Relaxed surfaces of Be2Ge2AsP3 (Pc)

Miller indices refer to the conventional cell with roughly a = 7.4 Å, b = 7.4 Å, c = 6.4 Å, beta = 125.2°. A slab's termination, or an adsorbate's site, needn't be the most stable one. Unless it was free, the lattice is the bulk crystal's, which may come from another functional.

A (010) slab (4 As, 8 Be, 8 Ge and 12 P atoms), relaxed in r2SCAN:
32
Lattice="6.4273 0 0 2.1597 6.057 0 0 0 27.0683" pbc="T T F"
As 1.073 0.66 6.801
P 5.255 3.831 6.942
Ge 7.21 2.946 7.472
Be 5.206 5.864 7.483
P 4.276 0.876 8.819
Ge 0.015 0.013 8.893
Be 4.371 3.057 8.855
P 2.287 3.744 9.008
P 5.456 3.746 10.647
Ge 3.225 0.026 10.724
P 1.05 0.855 10.815
Be 1.116 3.044 10.772
P 2.152 3.889 12.503
Be 2.237 6.046 12.53
Ge 4.351 3.105 12.603
As 4.401 0.696 12.718
As 1.187 0.696 14.351
Ge 1.137 3.105 14.465
Be 5.451 6.046 14.538
P 5.366 3.889 14.566
Ge 0.012 0.026 16.345
P 4.264 0.855 16.253
Be 4.33 3.044 16.297
P 2.242 3.746 16.421
P 5.501 3.744 18.06
Ge 3.228 0.013 18.175
P 1.062 0.876 18.25
Be 1.157 3.057 18.213
Ge 3.996 2.946 19.597
Be 8.419 5.864 19.585
P 2.041 3.831 20.127
As 4.286 0.66 20.267

A (010) slab with CO added as an adsorbate (4 As, 8 Be, 1 C, 8 Ge, 1 O and 12 P atoms), relaxed in r2SCAN with the first 16 atoms held:
34
Lattice="6.4273 0 0 2.1597 6.057 0 0 0 27.0683" pbc="T T F"
As 1.073 0.66 5.551
P 5.255 3.831 5.692
Ge 7.21 2.946 6.222
Be 5.206 5.864 6.233
Ge 0.015 0.013 7.643
P 4.276 0.876 7.569
Be 4.371 3.057 7.605
P 2.287 3.744 7.758
P 5.456 3.746 9.397
Ge 3.225 0.026 9.474
Be 1.116 3.044 9.522
P 1.05 0.855 9.565
P 2.152 3.889 11.253
Be 2.237 6.046 11.28
Ge 4.351 3.105 11.353
As 4.401 0.696 11.468
As 1.184 0.694 13.104
Ge 1.135 3.103 13.212
P 5.366 3.891 13.317
Be 5.45 6.048 13.285
P 4.267 0.858 14.997
Be 4.327 3.044 15.048
Ge 0.011 0.022 15.098
P 2.24 3.745 15.167
P 5.491 3.746 16.825
Ge 3.225 0.019 16.91
Be 1.155 3.052 16.945
P 1.053 0.873 16.986
Ge 3.979 2.955 18.368
Be 2.142 5.991 18.589
P 2.018 3.836 18.861
As 4.238 0.663 19.021
C 0.638 0.429 20.127
O 0.927 0.663 21.194

A (010) slab with CO added as an adsorbate (4 As, 8 Be, 1 C, 8 Ge, 1 O and 12 P atoms), relaxed in r2SCAN with the first 16 atoms held:
34
Lattice="6.4273 0 0 2.1597 6.057 0 0 0 27.0683" pbc="T T F"
As 1.073 0.66 5.551
P 5.255 3.831 5.692
Ge 7.21 2.946 6.222
Be 5.206 5.864 6.233
Ge 0.015 0.013 7.643
P 4.276 0.876 7.569
Be 4.371 3.057 7.605
P 2.287 3.744 7.758
P 5.456 3.746 9.397
Ge 3.225 0.026 9.474
Be 1.116 3.044 9.522
P 1.05 0.855 9.565
P 2.152 3.889 11.253
Be 2.237 6.046 11.28
Ge 4.351 3.105 11.353
As 4.401 0.696 11.468
As 1.196 0.691 13.102
Ge 1.12 3.1 13.201
P 5.356 3.886 13.318
Be 5.462 6.041 13.296
P 4.266 0.855 15.015
Ge 6.433 0.025 15.088
Be 4.339 3.043 15.066
P 2.253 3.742 15.141
Be 7.458 3.021 16.795
P 5.415 3.709 16.82
P 1.107 0.855 16.993
Ge 5.472 6.037 16.963
Be 8.364 6.017 18.363
P 2.351 3.88 18.491
As 4.276 0.683 19.07
Ge 4.718 3.152 19.053
C 1.667 3.592 20.012
O 1.317 3.382 21.083

A (010) slab with CO added as an adsorbate (4 As, 8 Be, 1 C, 8 Ge, 1 O and 12 P atoms), relaxed in r2SCAN with the first 16 atoms held:
34
Lattice="6.4273 0 0 2.1597 6.057 0 0 0 27.0683" pbc="T T F"
As 1.073 0.66 5.551
P 5.255 3.831 5.692
Ge 7.21 2.946 6.222
Be 5.206 5.864 6.233
Ge 0.015 0.013 7.643
P 4.276 0.876 7.569
Be 4.371 3.057 7.605
P 2.287 3.744 7.758
P 5.456 3.746 9.397
Ge 3.225 0.026 9.474
Be 1.116 3.044 9.522
P 1.05 0.855 9.565
P 2.152 3.889 11.253
Be 2.237 6.046 11.28
Ge 4.351 3.105 11.353
As 4.401 0.696 11.468
As 1.187 0.696 13.105
Ge 1.136 3.106 13.216
P 5.364 3.889 13.31
Be 5.451 6.045 13.289
P 4.268 0.854 15.007
Be 4.329 3.051 15.042
Ge 0.014 0.022 15.1
P 2.238 3.743 15.178
P 5.485 3.733 16.775
Ge 3.231 0.003 16.921
P 1.066 0.876 17.009
Be 1.144 3.074 16.975
Be 8.44 5.839 18.345
Ge 4.076 2.977 18.45
P 2.019 3.816 18.871
As 4.303 0.615 19.017
C 5.073 3.623 20.251
O 5.264 3.76 21.354

A (010) slab with CO added as an adsorbate (4 As, 8 Be, 1 C, 8 Ge, 1 O and 12 P atoms), relaxed in r2SCAN with the first 16 atoms held:
34
Lattice="6.4273 0 0 2.1597 6.057 0 0 0 27.0683" pbc="T T F"
As 1.073 0.66 5.551
P 5.255 3.831 5.692
Ge 7.21 2.946 6.222
Be 5.206 5.864 6.233
Ge 0.015 0.013 7.643
P 4.276 0.876 7.569
Be 4.371 3.057 7.605
P 2.287 3.744 7.758
P 5.456 3.746 9.397
Ge 3.225 0.026 9.474
Be 1.116 3.044 9.522
P 1.05 0.855 9.565
P 2.152 3.889 11.253
Be 2.237 6.046 11.28
Ge 4.351 3.105 11.353
As 4.401 0.696 11.468
As 1.193 0.688 13.091
Ge 1.119 3.094 13.203
P 5.356 3.89 13.321
Be 5.46 6.047 13.298
P 4.272 0.867 15.015
Ge 6.423 0.009 15.061
Be 4.343 3.056 15.076
P 2.252 3.741 15.148
Be 7.446 3.021 16.772
P 5.402 3.737 16.85
P 1.118 0.842 16.9
Ge 3.343 0.016 16.981
Be 6.396 0.755 18.669
P 2.167 3.963 18.676
As 4.266 0.747 19.111
Ge 4.552 3.238 19.057
C 1.475 2.648 19.32
O 0.868 1.683 19.728
